Relaxed structures from a DFT study of SiMe3Cl adsorbed on hydroxylated bixbyite Y2O3(111), with 3.1 bridging OH per nm²

They can include metastable forms and reference structures, such as a clean host or a free molecule. Learned potentials proposed many of the starting structures, and made any amorphous part.

A slab (C3ClH21O78SiY48), relaxed in r2SCAN+rVV10 with the first 49 atoms held:
152
Lattice="14.9658 0 0 -7.4829 12.9608 0 0 0 32" pbc="T T F"
H -1.825 3.313 5.002
H 5.525 9.718 5.001
H -3.696 12.884 5
H 0.259 6.599 5.153
H -1.896 9.438 5.152
H 1.629 9.884 5.155
O -1.912 3.443 5.949
O 5.454 9.578 5.948
O -3.539 12.895 5.947
O 0.044 6.606 6.089
O -1.782 9.615 6.089
O 1.737 9.692 6.09
O 3.625 6.319 6.573
O -3.821 6.657 6.573
O 0.195 12.936 6.573
O 10.947 0.073 6.771
O 9.253 3.142 6.771
O 2.075 3.438 6.77
O 5.58 3.372 6.772
O 7.615 6.438 6.772
O 9.425 9.44 6.77
Y -1.958 5.545 7.085
Y 3.656 8.487 7.086
Y -1.699 11.879 7.085
Y 3.739 2.058 7.239
Y 7.326 2.067 7.162
Y 11.31 2.204 7.24
Y 9.509 5.306 7.162
Y 5.612 5.577 7.162
Y 7.397 8.688 7.24
Y 1.765 5.472 7.426
Y -0.001 8.637 7.362
Y -3.624 8.691 7.426
Y 1.857 11.748 7.427
Y 0.221 2.395 7.503
Y -5.519 11.567 7.505
Y 5.295 11.95 7.504
O 1.839 0.818 7.775
O 13.335 1.179 7.775
O 7.274 10.954 7.776
O 5.481 0.798 8.087
O 11.531 4.343 8.086
O -0.264 4.528 8.118
O 5.435 7.81 8.087
O 3.69 10.464 8.118
O -3.429 10.92 8.118
O -1.657 7.545 8.301
O 1.773 7.75 8.301
O -0.12 10.617 8.302
O 7.585 2.305 9.316
O 5.714 5.222 9.305
O 9.166 5.382 9.303
O 11.022 1.926 9.492
O 3.656 2.439 9.483
O 7.772 8.586 9.475
O 2.049 5.142 9.64
O -4.055 8.612 9.634
O 0.232 2.158 9.74
O -5.735 11.685 9.74
O 5.496 12.079 9.739
O 1.991 12.158 9.654
Y 2.099 0.944 10.115
Y 13.098 1.342 10.113
Y 7.248 10.668 10.115
Y 5.62 1.33 10.19
Y 10.996 4.189 10.184
Y 5.836 7.423 10.187
Y 0.006 4.346 10.347
Y -3.73 10.78 10.343
Y 3.715 10.781 10.341
Y 7.492 4.319 10.357
Y 9.127 1.215 10.514
Y 3.973 4.445 10.462
Y 1.88 7.284 10.532
Y 9.336 7.294 10.475
Y -2.127 7.683 10.515
Y 0.22 10.924 10.517
O -0.237 6.511 10.909
O 1.953 9.502 10.923
O -1.748 9.901 10.918
O 4.028 0.02 11.012
O 12.94 3.479 11.012
O 5.484 9.457 11.017
O 7.196 0.076 11.206
O 11.274 6.178 11.166
O 3.962 6.678 11.162
O 5.839 3.197 11.446
O 9.278 3.399 11.425
O 7.387 6.327 11.382
O 13.169 0.866 12.351
O 1.635 1.108 12.352
O 7.613 10.992 12.353
O 3.732 11.138 12.541
O 0.282 4.188 12.578
O 3.457 4.256 12.564
O 9.447 7.847 12.573
O -4.03 10.651 12.556
O 9.466 0.9 12.672
O 1.692 7.38 12.783
O -1.95 7.788 12.75
O 0.205 10.699 12.77
Y -1.723 3.199 13.212
Y -0.266 6.381 13.191
Y 2.1 9.576 13.218
Y 5.597 9.866 13.218
Y -1.929 9.955 13.22
Y -3.868 12.88 13.21
Y 14.958 0.002 13.29
Y 3.647 6.443 13.421
Y -3.762 6.599 13.407
Y 0.111 12.755 13.414
Y 5.319 3.412 13.521
Y 7.637 6.605 13.526
Y 11.311 0.134 13.566
Y 1.935 3.093 13.59
Y 9.456 3.096 13.563
Y 9.176 9.733 13.578
O -2.096 5.218 13.855
O 9.367 5.27 13.944
O 5.713 5.523 13.901
O 3.997 8.57 13.867
O -1.937 12.149 13.879
O 3.806 1.956 14.1
O 11.381 2.338 14.088
O 7.265 8.69 14.093
O 7.344 2.235 14.323
O -0.043 2.042 14.566
O 5.718 11.92 14.566
O -5.707 11.987 14.565
O -3.936 8.691 14.689
O 2.029 11.963 14.694
O 2.176 5.106 14.786
Cl -0.028 8.638 15.133
H -0.276 2.058 15.498
H 5.818 11.707 15.497
H -5.58 12.176 15.498
H -3.668 8.694 15.611
H 1.948 11.637 15.594
H 1.955 5.356 15.686
Si 7.256 2.257 15.982
H 5.872 4.355 16.133
H 6.14 0.052 16.157
H 9.743 2.37 16.348
H 4.862 2.887 16.251
H 9.037 3.995 16.289
C 5.825 3.333 16.527
H 0.386 12.858 16.513
C 6.991 0.536 16.647
C 8.866 2.967 16.629
H 5.832 3.413 17.618
H 6.79 0.574 17.721
H 8.851 2.993 17.722
